Relaxed crystal structures

TaN (P-62m), relaxed in PBE:
{"group": "P-62m", "cell": {"a": 5.226, "c": 2.922}, "sites": [["Ta", "1a", 0, 0, 0], ["Ta", "2d", "1/3", "2/3", 0.5], ["N", "3f", 0.3926, 0, 0]]}

CrV3N4 (P-6m2), relaxed in PBE:
{"group": "P-6m2", "cell": {"a": 5.454, "c": 2.624}, "sites": [["Cr", "1a", 0, 0, 0], ["V", "3j", 0.5001, 0.4999, 0], ["N", "3k", 0.1658, 0.8342, 0.5], ["N", "1f", "2/3", "1/3", 0.5]]}

CrV3CN3 (P-6m2), no spin, relaxed in PBE:
{"group": "P-6m2", "cell": {"a": 5.481, "c": 2.635}, "sites": [["Cr", "1a", 0, 0, 0], ["V", "3j", 0.4998, 0.5002, 0], ["N", "3k", 0.165, 0.835, 0.5], ["C", "1f", "2/3", "1/3", 0.5]]}

V4WN5 (P-6m2), relaxed in PBE:
{"group": "P-6m2", "cell": {"a": 2.784, "c": 13.409}, "sites": [["W", "1a", 0, 0, 0], ["V", "2g", 0, 0, 0.2062], ["V", "2g", 0, 0, 0.402], ["N", "2h", "1/3", "2/3", 0.1046], ["N", "2h", "1/3", "2/3", 0.3027], ["N", "1d", "1/3", "2/3", 0.5]]}

CrV4N5 (P-6m2), relaxed in PBE:
{"group": "P-6m2", "cell": {"a": 2.732, "c": 13.139}, "sites": [["Cr", "1a", 0, 0, 0], ["V", "2g", 0, 0, 0.198], ["V", "2g", 0, 0, 0.3993], ["N", "2h", "1/3", "2/3", 0.0977], ["N", "2h", "1/3", "2/3", 0.2983], ["N", "1d", "1/3", "2/3", 0.5]]}

CrV4N5 (Amm2), relaxed in PBE:
{"group": "Amm2", "cell": {"a": 2.629, "b": 13.651, "c": 4.726}, "sites": [["Cr", "2a", 0, 0, 0], ["V", "4d", 0, 0.1992, 0.0025], ["V", "4d", 0, 0.401, 0.0011], ["N", "2b", 0.5, 0, 0.3314], ["N", "4e", 0.5, 0.1998, 0.3363], ["N", "4e", 0.5, 0.4009, 0.3348]]}

CrV2N3 (P-62m), relaxed in PBE:
{"group": "P-62m", "cell": {"a": 4.714, "c": 2.621}, "sites": [["Cr", "1a", 0, 0, 0], ["V", "2c", "1/3", "2/3", 0], ["N", "3g", 0.332, 0, 0.5]]}
